Relaxed structures: amorphous SiO2/HfO2 with an oxide layer of 75% W and 25% Cs

Each slab has the added oxide between SiO2 below and HfO2 above. Learned potentials melted, quenched and relaxed it. DFT then relaxed only its middle, for up to 12 steps.

A slab (Cs2Hf24O115Si24W6), relaxed in r2SCAN:
171
Lattice="10.5 0 0 0 10.5 0 0 0 31" pbc="T T F"
O 7.251 0.693 5.429
O 4.544 0.043 5.513
O 0.292 7.362 5.46
O 9.718 9.804 5.545
O 1.915 9.595 5.585
O 3.735 7.748 5.654
O 5.562 2.706 5.903
O 0.119 4.393 5.878
Si 0.486 8.895 6.029
Si 3.477 9.357 6.035
Si 5.759 1.071 6.066
Si 8.717 0.44 6.161
O 9.642 1.796 6.159
O 4.323 5.068 6.159
Si 0.344 5.976 6.356
Si 3.5 6.407 6.616
Si 5.507 4.121 6.775
O 1.92 6.02 6.834
Si 10.071 3.192 6.872
O 6.832 5.11 6.906
O 9.479 6.137 7.286
O 8.721 3.647 7.637
O 8.28 10.356 7.633
O 5.866 0.78 7.662
O 0.529 8.757 7.664
O 3.595 9.379 7.663
Si 8.234 5.179 7.774
O 4.152 6.838 8.043
O 6.113 8.684 8.049
O 0.654 3.058 8.088
O 5.189 3.599 8.283
Si 6.819 10.139 8.316
Si 4.563 8.34 8.467
O 0.574 0.648 8.66
O 2.985 2.225 9.043
Si 0.458 9.596 9.036
Si 1.349 2.039 9.103
O 7.846 5.566 9.283
Si 4.302 3.085 9.538
O 9.623 9.058 9.806
O 6.882 10.204 9.938
O 4.263 8.722 9.97
O 1.639 9.376 10.128
O 3.918 4.44 10.348
O 5.202 2.226 10.596
O 0.915 2.416 10.591
Si 7.789 5.664 10.889
O 8.554 7.055 11.28
Si 9.324 8.48 11.293
O 6.227 5.509 11.361
Si 4.232 8.268 11.504
Si 6.76 9.754 11.503
O 8.707 4.539 11.601
Si 4.599 5.291 11.555
O 3.884 6.722 11.58
Si 1.537 9.47 11.75
O 5.783 8.512 11.928
O 8.265 9.462 12.028
Si 5.708 1.963 12.128
O 0.248 8.491 12.115
Si 0.872 2.047 12.157
O 1.18 0.448 12.302
O 6.096 0.428 12.336
O 3.019 9.047 12.274
O 7.095 2.737 12.422
O 9.835 2.346 12.604
Si 8.567 3.352 12.7
O 2.002 2.91 12.909
O 4.152 4.619 12.943
O 4.51 2.143 13.196
Si 3.435 3.316 13.613
O 8.582 3.945 14.207
Cs 9.545 7.045 14.703
O 1.035 4.945 15.147
O 3.227 3.423 15.183
O 6.002 3.77 15.203
O 1.657 7.933 15.719
W 7.588 3.673 15.81
Cs 4.527 0.723 16.144
O 8.014 1.904 16.119
W 1.919 4.286 16.47
O 8.152 5.257 16.559
O 1.577 2.494 16.962
O 7.639 9.18 16.951
O 3.191 5.381 17.178
O 5.796 6.561 17.263
W 1.9 8.532 17.312
O 3.706 8.507 17.287
O 1.6 10.295 17.29
O 10.317 8.192 17.498
O 6.997 3.478 17.796
O 0.709 4.817 17.79
O 9.43 0.217 18.113
Hf 7.951 1.697 18.201
W 8.811 8.848 18.172
Hf 6.987 5.465 18.318
Hf 0.699 1.453 18.411
Hf 4.24 6.751 18.367
O 9.613 2.773 18.57
O 6.04 1.062 18.715
O 7.94 7.268 18.853
O 2.149 7.44 18.976
O 5.259 5.304 19.529
Hf 10.425 4.53 19.582
O 1.361 2.646 19.85
O 10.303 6.632 19.837
O 4.907 7.931 19.866
O 1.135 10.452 19.884
O 8.32 5.036 20.003
O 8.844 9.166 20.067
O 4.519 2.688 20.209
O 7.855 1.336 20.269
W 5.745 1.462 20.498
O 1.507 4.992 20.796
O 4.786 10.475 20.837
Hf 1.522 6.992 20.886
Hf 8.522 7.127 20.927
O 9.955 3.434 21.515
Hf 4.831 4.653 21.482
O 6.437 3.231 21.555
Hf 4.905 8.517 21.627
O 2.737 8.864 21.58
W 1.329 10.067 21.601
Hf 8.256 10.326 21.63
O 0.239 8.505 21.683
O 7.033 8.586 21.722
Hf 1.548 3.101 21.805
Hf 8.167 4.177 21.852
O 3.565 6.441 21.889
O 2.405 1.041 22.049
O 6.741 5.882 22.034
O 10.155 0.582 22.127
O 6.616 0.807 22.22
O 3.318 3.65 22.203
O 9.653 6.074 22.182
O 1.336 4.793 23.761
O 4.835 4.791 23.759
O 8.333 4.793 23.762
O 1.337 10.044 23.758
O 4.834 10.04 23.76
O 8.333 10.043 23.757
O 1.336 2.07 23.954
O 4.835 2.067 23.954
O 8.334 2.069 23.953
O 1.334 7.318 23.952
O 4.835 7.315 23.954
O 8.334 7.318 23.953
Hf 3.084 0.953 24.245
Hf 6.584 0.952 24.244
Hf 10.085 0.955 24.241
Hf 3.083 6.202 24.242
Hf 6.583 6.202 24.245
Hf 10.084 6.204 24.245
Hf 1.336 3.538 25.345
Hf 4.835 3.537 25.343
Hf 8.335 3.538 25.344
Hf 1.336 8.788 25.341
Hf 4.835 8.786 25.343
Hf 8.335 8.789 25.341
O 3.085 4.829 25.716
O 6.582 4.829 25.717
O 10.084 4.832 25.718
O 3.084 10.079 25.717
O 6.585 10.079 25.716
O 10.084 10.081 25.71
O 3.085 2.388 25.771
O 6.585 2.388 25.77
O 10.085 2.39 25.769
O 3.084 7.638 25.767
O 6.585 7.638 25.77
O 10.085 7.641 25.769

A slab (Cs2Hf24O115Si24W6), relaxed in r2SCAN:
171
Lattice="10.5 0 0 0 10.5 0 0 0 31" pbc="T T F"
O 6.674 5.241 5.35
O 9.338 4.465 5.49
O 5.724 2.921 5.594
O 8.583 6.984 5.579
O 5.652 0.36 5.723
O 3.814 4.537 5.805
O 0.122 8.522 5.821
O 7.84 9.416 5.817
O 0.932 2.723 5.866
Si 5.435 4.437 6.048
Si 8.158 5.497 5.979
O 5.369 8.294 5.97
O 1.144 0.239 6.064
O 3.397 1.702 6.157
O 3.029 6.829 6.186
Si 9.041 8.372 6.235
Si 5.002 1.686 6.34
Si 0.051 3.935 6.444
Si 6.322 9.556 6.383
Si 1.845 1.586 6.567
O 1.177 5.092 6.666
O 2.973 9.179 6.711
Si 1.333 9.261 6.668
Si 2.759 5.348 6.767
Si 4.019 7.942 6.802
O 5.596 4.886 7.611
O 8.157 5.403 7.607
O 9.838 3.473 7.839
O 5.412 1.902 7.885
O 8.956 8.503 7.857
O 6.14 9.698 8.001
O 1.737 1.59 8.186
O 4.577 7.365 8.238
O 0.969 8.95 8.225
O 3.217 5.222 8.35
Si 8.679 4.283 8.657
Si 4.744 5.787 8.664
O 9.903 0.354 8.919
Si 9.995 9.21 8.87
O 7.448 3.324 9.115
Si 6.169 2.332 9.242
Si 0.741 1.174 9.392
Si 6.014 10.019 9.574
O 6.755 0.944 9.864
O 9.368 5.054 9.893
O 4.956 2.957 10.121
O 5.507 5.704 10.084
O 0.453 2.523 10.222
O 9.72 8.558 10.291
O 4.54 10.226 10.296
O 1.44 0.139 10.443
O 6.699 8.787 10.374
Si 9.323 5.183 11.507
Si 4.265 3.078 11.593
O 2.636 3.327 11.564
Si 6.117 5.472 11.601
Si 1.024 2.936 11.689
O 7.691 4.997 11.793
Si 4.376 0.01 11.911
Si 9.648 8.285 11.869
O 9.802 6.663 12.029
Si 6.624 8.491 11.97
Si 1.368 0 12.064
O 10.435 4.111 12.119
O 4.554 1.606 12.281
O 5.112 4.34 12.254
O 6.086 6.976 12.27
O 8.171 8.657 12.497
O 0.329 9.268 12.496
O 2.9 10.093 12.469
O 0.964 1.528 12.578
O 5.566 9.588 12.607
O 2.182 4.807 14.072
O 8.586 1.995 14.295
O 0 0.167 15.011
O 0.353 6.811 15.046
O 10.333 3.696 15.228
W 1.035 5.093 15.301
W 9.794 1.752 15.501
Cs 5.658 1.634 15.8
Hf 0.453 8.707 15.877
O 2.31 9.211 16.142
Cs 6.79 7.487 16.34
O 4.446 4.28 16.431
O 0.854 1.981 16.78
O 1.923 5.026 16.81
O 9.25 9.099 16.768
O 8.743 1.367 16.916
O 3.564 6.999 17.373
O 0.805 7.62 17.648
O 3.386 1.447 17.728
W 3.975 5.264 17.78
O 9.051 6.064 18.027
Hf 2.735 8.714 18.02
W 1.762 1.512 18.286
O 7.043 9.711 18.298
O 0.965 10.188 18.256
Hf 8.853 10.283 18.284
O 5.643 5.734 18.431
O 5.89 2.849 18.507
O 4.415 9.367 18.763
W 10.284 6.77 18.985
O 1.458 2.916 19.317
O 3.326 4.551 19.284
O 0.913 5.495 19.415
O 9.578 8.585 19.59
O 9.854 0.759 19.997
O 7.387 1.064 19.989
O 7.642 4.252 20.02
O 1.918 8.168 19.954
Hf 5.889 9.804 20.011
O 2.24 0.606 20.073
W 6.335 2.768 20.154
O 6.862 7.895 20.274
Hf 6.12 5.942 20.384
Hf 0.715 9.782 20.477
O 5.081 1.357 20.732
O 9.523 6.419 20.845
Hf 1.885 4.263 20.921
O 4.468 6.669 20.947
O 5.312 4.01 20.982
O 0.003 3.778 21.369
O 4.429 9.446 21.466
Hf 8.606 0.799 21.628
Hf 3.102 7.818 21.634
Hf 8.451 8.011 21.561
Hf 3.401 0.809 21.67
Hf 8.793 4.522 21.668
O 2.402 2.604 22.018
O 7.681 2.659 22.041
O 2.001 6.082 22.047
O 9.799 9.571 21.954
O 7.266 9.802 21.971
O 7.379 6.143 22.119
O 1.982 9.686 22.149
O 3.298 4.397 23.749
O 3.304 0.894 23.754
O 8.555 0.902 23.759
O 8.549 4.411 23.756
O 3.305 7.892 23.757
O 8.557 7.916 23.766
O 0.769 4.4 23.942
O 6.021 4.406 23.949
O 0.774 0.9 23.951
O 6.024 0.901 23.955
O 0.775 7.903 23.954
O 6.027 7.905 23.961
Hf 1.885 2.651 24.231
Hf 7.134 2.655 24.236
Hf 1.889 6.149 24.233
Hf 7.139 6.155 24.245
Hf 1.89 9.651 24.238
Hf 7.143 9.655 24.25
Hf 4.55 0.898 25.342
Hf 9.801 0.904 25.344
Hf 4.547 4.399 25.337
Hf 9.801 4.404 25.339
Hf 4.552 7.898 25.346
Hf 9.807 7.905 25.349
O 3.249 2.65 25.708
O 8.501 2.663 25.71
O 3.254 6.143 25.711
O 8.508 6.159 25.719
O 3.255 9.647 25.715
O 8.506 9.663 25.73
O 0.444 2.654 25.761
O 5.692 2.652 25.761
O 0.451 6.15 25.76
O 5.697 6.148 25.77
O 0.45 9.655 25.766
O 5.696 9.652 25.772

A slab (Cs2Hf24O115Si24W6), relaxed in r2SCAN:
171
Lattice="10.5 0 0 0 10.5 0 0 0 31" pbc="T T F"
O 9.456 5.36 5.394
O 6.75 5.894 5.416
O 4.896 7.964 5.39
O 4.37 0.25 5.691
O 0.571 7.324 5.691
O 1.628 4.806 5.777
O 4.18 5.397 5.848
O 2.514 9.02 5.792
Si 5.356 6.507 6.009
O 3.513 2.834 6.136
Si 0.357 5.767 6.13
Si 4.083 9.208 6.114
O 0.042 10.028 6.145
O 6.089 2.103 6.157
Si 8.049 5.33 6.221
Si 3.06 4.377 6.449
Si 1.043 8.726 6.351
Si 4.574 1.642 6.508
O 7.927 3.803 6.729
O 8.487 1.21 6.926
Si 7.349 2.369 7.138
Si 9.803 0.37 7.349
O 8.207 6.273 7.541
O 5.62 6.753 7.592
O 4.476 9.098 7.695
O 0.142 5.611 7.75
O 1.114 8.47 7.943
O 4.504 1.344 8.113
O 0.369 1.413 8.053
O 2.906 4.525 8.072
Si 4.758 7.742 8.529
O 9.441 9.755 8.477
O 6.78 2.412 8.674
Si 9.351 6.058 8.655
O 3.315 7.041 8.696
Si 0.017 8.71 9.101
Si 3.001 5.576 9.281
Si 5.504 1.66 9.35
O 9.735 7.394 9.527
Si 0.482 0.926 9.647
O 8.993 5.035 9.87
O 5.455 8.008 9.956
O 1.643 5.724 10.135
O 0.718 9.817 10.07
O 6.172 0.425 10.184
O 9.583 1.457 10.263
O 4.197 5.22 10.319
O 4.635 2.464 10.447
O 1.684 1.595 10.488
Si 9.126 4.865 11.493
Si 5.207 8.137 11.553
Si 1.438 6.063 11.711
Si 6.531 0.311 11.769
Si 9.241 1.812 11.803
O 8.732 3.343 11.884
Si 4.311 5.356 11.939
O 3.718 8.685 11.85
O 1.281 7.666 11.99
Si 1.666 1.331 12.11
Si 4.476 2.459 12.072
O 0.109 5.232 12.066
O 6.274 9.229 12.146
O 8.026 0.788 12.19
O 8.114 5.805 12.348
O 5.276 6.652 12.252
O 4.872 3.967 12.532
O 2.794 5.61 12.495
O 1.822 10.289 12.541
O 5.48 1.276 12.586
O 0.157 1.72 12.626
O 2.959 2.179 12.584
Si 2.304 8.769 12.638
W 7.797 5.763 14.242
O 2.478 8.432 14.218
O 6.553 4.654 14.645
O 7.422 7.309 15.04
O 9.225 5.38 15.181
Cs 5.609 9.907 15.224
O 8.618 0.561 15.516
O 3.362 1.388 15.556
O 0.054 7.756 15.974
W 1.733 8.398 15.966
O 0.422 1.787 16.365
O 2.392 3.739 16.507
W 2.259 2.04 16.725
O 1.773 9.976 16.677
W 9.18 1.398 16.911
O 8.043 2.773 16.941
Hf 8.797 7.037 16.906
O 2.773 7.392 16.888
Cs 4.734 5.208 17.362
O 7.618 8.563 17.367
O 7.881 5.508 17.618
O 6.102 0.347 17.824
O 8.917 0.147 18.194
O 2.818 1.766 18.43
O 9.735 7.331 18.665
W 7.085 9.753 18.691
Hf 8.039 3.854 18.777
O 9.769 2.699 18.864
O 6.274 3.107 19.057
O 5.865 8.592 19.375
O 7.439 0.292 20.272
O 7.916 5.52 20.311
O 0.532 5.837 20.264
O 4.952 5.996 20.321
O 1.002 8.454 20.27
O 8.277 8.299 20.428
O 4.601 0.633 20.469
O 1.058 0.659 20.477
Hf 2.849 1.752 20.477
W 10.099 7.415 20.468
Hf 6.533 7.092 20.698
Hf 6.108 2.125 20.805
Hf 10.13 2.166 20.803
O 8.13 2.861 20.773
O 1.451 3.212 20.908
O 4.186 3.183 20.947
Hf 4.638 4.89 21.919
Hf 0.975 4.888 21.965
O 6.253 8.698 22.025
O 2.953 8.811 22.017
Hf 1.222 9.786 21.963
Hf 8.082 9.829 22.002
Hf 8.082 4.512 22.069
O 9.92 8.733 22.096
Hf 4.59 9.886 22.059
O 6.264 3.584 22.232
O 9.625 0.791 22.322
O 9.909 3.593 22.285
O 9.762 6.178 22.342
O 2.814 0.858 22.424
O 2.804 5.659 22.419
O 6.355 0.781 22.498
O 6.414 6.079 22.478
O 1.061 4.913 24.098
O 4.568 4.913 24.1
O 8.062 4.91 24.102
O 1.061 10.162 24.098
O 4.571 10.162 24.099
O 8.062 10.161 24.102
O 1.061 2.186 24.291
O 4.563 2.187 24.293
O 8.06 2.185 24.299
O 1.063 7.437 24.29
O 4.565 7.437 24.294
O 8.063 7.436 24.296
Hf 2.813 1.073 24.582
Hf 6.312 1.07 24.587
Hf 9.811 1.071 24.585
Hf 2.814 6.323 24.582
Hf 6.314 6.32 24.586
Hf 9.812 6.322 24.584
Hf 1.062 3.657 25.68
Hf 4.563 3.657 25.683
Hf 8.062 3.656 25.685
Hf 1.065 8.907 25.681
Hf 4.566 8.907 25.683
Hf 8.065 8.906 25.685
O 2.811 2.509 26.106
O 6.31 2.506 26.113
O 9.813 2.508 26.11
O 2.812 4.949 26.052
O 6.312 4.947 26.059
O 9.811 4.949 26.056
O 2.814 7.759 26.107
O 6.314 7.756 26.112
O 9.816 7.758 26.108
O 2.814 10.199 26.051
O 6.313 10.197 26.061
O 9.813 10.199 26.058

A slab (Cs2Hf24O115Si24W6), relaxed in r2SCAN:
171
Lattice="10.5 0 0 0 10.5 0 0 0 30" pbc="T T F"
O 3.771 7.743 5.008
O 9.585 5.311 5.111
O 9.465 2.635 5.234
O 9.933 0.17 5.286
O 1.26 6.575 5.285
O 5.697 9.625 5.288
O 1.648 9.165 5.385
O 7.476 1.032 5.649
Si 2.315 7.725 5.704
O 9.752 8.157 5.664
Si 10.224 6.617 5.849
O 6.062 6.858 5.779
Si 5.131 8.196 5.795
Si 9.016 1.282 6.002
O 4.958 1.707 5.985
Si 9.757 3.975 6.039
Si 0.182 9.459 6.001
Si 6.038 0.501 6.111
O 5.662 4.224 6.353
O 0.708 3.971 6.756
Si 4.71 3.021 6.923
O 3.136 3.356 6.951
Si 5.891 5.716 6.953
O 8.655 4.036 7.228
O 2.402 7.455 7.314
O 9.818 6.382 7.421
O 4.741 8.423 7.365
O 9.345 1.273 7.623
O 0.458 9.829 7.577
O 6.136 0.165 7.671
Si 1.774 3.389 7.821
O 4.539 5.926 7.844
O 7.151 5.95 7.942
Si 8.667 5.42 8.062
Si 3.788 7.325 8.121
O 1.317 1.88 8.252
Si 0.189 0.711 8.411
O 5.104 2.772 8.467
O 2.115 4.394 9.081
Si 5.975 10.247 9.212
O 9.22 5.437 9.583
O 3.143 6.966 9.599
O 4.497 9.628 9.608
O 7.148 9.306 9.808
O 10.366 0.332 9.935
Si 4.958 2.215 9.962
O 6.116 1.109 10.066
Si 2.468 5.58 10.169
O 10.479 7.909 10.229
O 3.536 1.449 10.256
O 1.924 9.649 10.29
Si 3.338 10.33 10.543
Si 10.042 6.401 10.632
Si 0.281 9.451 10.843
O 5.34 3.363 10.998
O 1.024 5.75 10.953
O 3.555 5.175 11.327
Si 7.676 9.324 11.353
O 9.221 9.485 11.546
O 8.982 6.277 11.886
Si 4.948 4.587 11.952
O 6.256 5.568 11.997
O 7.04 8.021 12.067
O 3.764 10.115 12.097
O 7.099 0.09 12.216
Si 7.48 6.533 12.479
O 0.827 9.592 12.516
Cs 9.812 1.888 13.068
O 2.437 2.692 13.347
O 5.371 1.667 13.372
Si 6.284 0.364 13.527
O 4.606 4.077 13.453
Si 3.697 9.805 13.657
Cs 1.84 5.461 13.845
O 2.729 8.586 14.038
O 5.331 9.543 13.972
O 7.562 6.446 14.115
O 10.243 7.554 14.124
W 0.785 8.922 14.246
W 3.877 2.473 14.293
O 9.652 4.539 14.337
O 3.409 0.601 14.603
O 7.12 0.292 14.924
O 10.477 10.175 15.171
W 8.451 5.294 15.325
O 7.307 4.061 15.651
O 2.331 3.002 15.919
O 4.698 3.012 15.862
O 10.113 2.617 16.136
O 4.572 8.579 16.092
W 6.071 9.643 16.063
O 1.381 8.287 16.16
O 3.149 5.805 16.648
O 7.214 8.581 16.722
O 9.139 5.795 16.981
Hf 3.094 7.693 17.039
O 1.591 0.715 17.231
W 0.978 2.399 17.152
O 5.541 0.334 17.28
Hf 3.644 3.995 17.278
Hf 0.448 9.545 17.577
O 9.175 10.384 17.644
O 5.622 5.053 17.789
O 1.845 3.67 18.252
O 2.314 8.624 18.629
O 4.574 7.529 18.654
O 10.163 7.953 18.723
O 10.311 2.304 18.804
O 4.316 2.675 18.797
Hf 9.336 6.134 18.979
O 7.272 1.972 19.133
Hf 5.438 0.947 19.232
W 5.5 6.007 19.241
O 7.217 6.822 19.233
Hf 8.949 0.699 19.375
O 3.695 5.288 19.605
O 6.8 9.974 19.553
O 0.464 10.324 19.551
O 0.462 5.344 19.765
O 8.641 4.489 19.928
O 4.065 10.344 20.12
Hf 3.62 8.499 20.313
Hf 0.213 3.513 20.382
Hf 7.32 3.273 20.624
Hf 3.827 3.525 20.568
O 5.854 4.745 20.608
Hf 7.356 8.453 20.626
Hf 0.168 8.674 20.586
O 8.913 9.788 20.859
O 2.023 2.729 20.975
O 9.07 7.275 21.016
O 5.439 7.553 21.021
O 5.44 2.179 21.059
O 9.068 2.203 21.098
O 1.941 7.752 21.12
O 0.241 3.43 22.711
O 3.747 3.429 22.705
O 7.245 3.431 22.708
O 0.246 8.681 22.721
O 3.748 8.682 22.721
O 7.249 8.684 22.722
O 0.245 0.903 22.908
O 3.746 0.902 22.908
O 7.246 0.903 22.915
O 0.247 6.155 22.909
O 3.747 6.156 22.904
O 7.246 6.158 22.91
Hf 1.996 2.02 23.191
Hf 5.495 2.018 23.193
Hf 8.995 2.021 23.197
Hf 1.997 7.272 23.202
Hf 5.496 7.273 23.201
Hf 8.997 7.274 23.203
Hf 0.245 4.684 24.295
Hf 3.746 4.683 24.29
Hf 7.244 4.682 24.293
Hf 0.246 9.937 24.304
Hf 3.745 9.937 24.305
Hf 7.246 9.935 24.308
O 1.996 0.587 24.726
O 5.492 0.584 24.729
O 8.997 0.586 24.73
O 1.997 3.391 24.66
O 5.494 3.389 24.662
O 8.992 3.39 24.668
O 1.998 5.831 24.723
O 5.494 5.83 24.722
O 8.995 5.831 24.723
O 1.996 8.643 24.675
O 5.497 8.641 24.677
O 8.999 8.643 24.678

A slab (Cs2Hf24O115Si24W6), relaxed in r2SCAN:
171
Lattice="10.5 0 0 0 10.5 0 0 0 31" pbc="T T F"
O 0.125 0.099 5.416
O 0.422 7.996 5.473
O 2.744 9.601 5.622
O 8.546 9.056 5.719
O 8.246 1.367 5.84
Si 1.164 9.407 5.881
O 7.656 3.997 6.024
O 8.871 6.288 5.983
Si 9.131 0.048 6.122
Si 9.46 7.758 6.203
O 4.395 0.877 6.572
O 6.388 6.367 6.559
O 4.925 8.612 6.637
Si 7.792 2.586 6.83
Si 7.702 5.45 6.759
Si 3.871 9.848 6.807
O 3.899 6.18 7.28
Si 5.206 7.167 7.32
O 3.931 3.467 7.384
O 6.352 2.299 7.483
O 1.158 9.436 7.493
Si 4.771 2.083 7.615
O 9.624 7.905 7.839
O 9.299 10.493 7.752
O 8.867 2.793 8.041
Si 3.706 4.853 8.215
Si 10.282 9.322 8.299
O 7.91 5.144 8.364
O 3.472 9.816 8.395
O 2.251 5.004 8.914
O 5.641 7.363 8.885
O 4.45 1.598 9.129
Si 8.786 3.986 9.152
O 10.321 4.412 9.329
O 4.775 4.902 9.492
Si 3.964 0.155 9.687
O 10.437 9.329 9.887
Si 1.221 4.571 10.086
Si 5.625 8.245 10.24
O 5.183 9.767 10.228
O 8.255 3.36 10.508
Si 5.329 5.644 10.842
O 7.123 8.364 10.807
O 2.954 0.262 10.944
O 1.784 3.282 10.933
O 6.979 5.807 10.872
O 4.747 7.176 11.118
O 0.873 5.63 11.277
Si 10.216 8.794 11.383
O 9.305 7.425 11.496
Si 7.713 7.083 11.593
O 7.274 0.365 11.946
O 1.161 8.356 11.985
Si 8.252 3.417 12.115
O 4.95 4.84 12.155
O 9.725 10.02 12.314
O 6.714 3.065 12.454
O 8.934 4.893 12.526
Si 3.155 0.485 12.553
Si 1.842 3.16 12.58
Si 0.05 5.331 12.661
O 4.645 1.121 12.787
O 9.047 2.187 12.84
O 2.052 1.607 12.98
O 7.189 7.077 13.123
O 0.524 3.861 13.207
W 8.343 0.454 13.252
O 2.921 4.104 13.276
Si 5.819 2.087 13.41
O 2.881 9.605 13.42
Si 4.422 4.517 13.639
O 0.472 6.533 13.673
W 1.58 8.194 13.811
O 8.025 9.329 14.177
O 6.841 1.219 14.302
O 5.075 3.192 14.331
Si 7.279 7.95 14.461
O 4.614 5.733 14.661
O 0.471 9.111 14.669
O 2.54 7.288 15.163
O 5.935 8.155 15.347
O 9.187 1.01 15.373
O 8.037 7.081 15.637
O 2.874 4.374 16.025
Cs 9.723 4.435 16.132
W 3.412 5.985 16.231
Cs 4.974 0.736 16.764
O 0.148 7.033 16.843
W 6.701 7.31 16.998
W 9.298 0.989 17.139
O 5.062 6.469 17.163
O 9.595 9.62 17.28
O 0.232 1.884 17.447
O 7.895 2.01 17.684
O 2.608 6.174 17.821
O 6.948 8.889 17.771
O 7.661 6.041 17.851
O 1.754 9.161 17.867
W 0.184 8.287 17.994
O 9.248 8.011 19.357
O 8.977 0.519 19.498
O 6.363 3.962 19.537
O 6.425 0.543 19.582
O 3.656 0.58 19.601
O 1.153 4.046 19.606
O 3.615 4.004 19.635
O 1.086 7.481 19.553
O 1.187 0.608 19.721
O 8.885 4.021 19.671
O 6.601 7.475 19.805
O 3.644 7.637 19.766
Hf 7.589 2.283 19.862
Hf 7.494 5.593 19.912
Hf 2.4 5.747 19.902
Hf 7.536 9.344 19.903
Hf 2.271 2.329 20.038
Hf 2.42 9.388 19.962
Hf 5.006 0.553 21.141
Hf 10.231 0.561 21.145
Hf 4.969 3.992 21.133
Hf 10.26 4.088 21.131
Hf 5.04 7.519 21.184
Hf 10.24 7.569 21.192
O 6.116 2.284 21.369
O 6.088 5.685 21.402
O 0.881 5.838 21.364
O 0.887 9.267 21.355
O 6.109 9.317 21.379
O 8.82 2.228 21.549
O 0.848 2.348 21.471
O 8.827 5.921 21.491
O 3.559 2.29 21.61
O 3.588 5.775 21.583
O 8.815 9.305 21.577
O 3.602 9.388 21.634
O 4.715 0.559 23.267
O 9.968 0.56 23.278
O 4.715 4.066 23.271
O 9.967 4.062 23.279
O 4.715 7.558 23.268
O 9.968 7.557 23.278
O 2.188 0.559 23.464
O 7.44 0.56 23.468
O 2.186 4.062 23.459
O 7.441 4.061 23.469
O 2.185 7.556 23.465
O 7.439 7.56 23.471
Hf 3.305 2.311 23.746
Hf 3.303 9.308 23.748
Hf 8.558 2.31 23.759
Hf 3.306 5.81 23.751
Hf 8.557 5.812 23.762
Hf 8.556 9.31 23.761
Hf 0.723 0.558 24.859
Hf 5.966 0.559 24.853
Hf 0.723 4.059 24.86
Hf 5.969 4.06 24.856
Hf 0.721 7.557 24.863
Hf 5.965 7.559 24.857
O 4.673 2.311 25.221
O 9.927 2.31 25.233
O 4.671 5.819 25.23
O 9.925 5.816 25.239
O 4.672 9.311 25.221
O 9.928 9.311 25.232
O 1.87 2.312 25.276
O 7.114 2.31 25.28
O 1.87 5.805 25.283
O 7.113 5.808 25.284
O 1.871 9.306 25.282
O 7.114 9.31 25.284
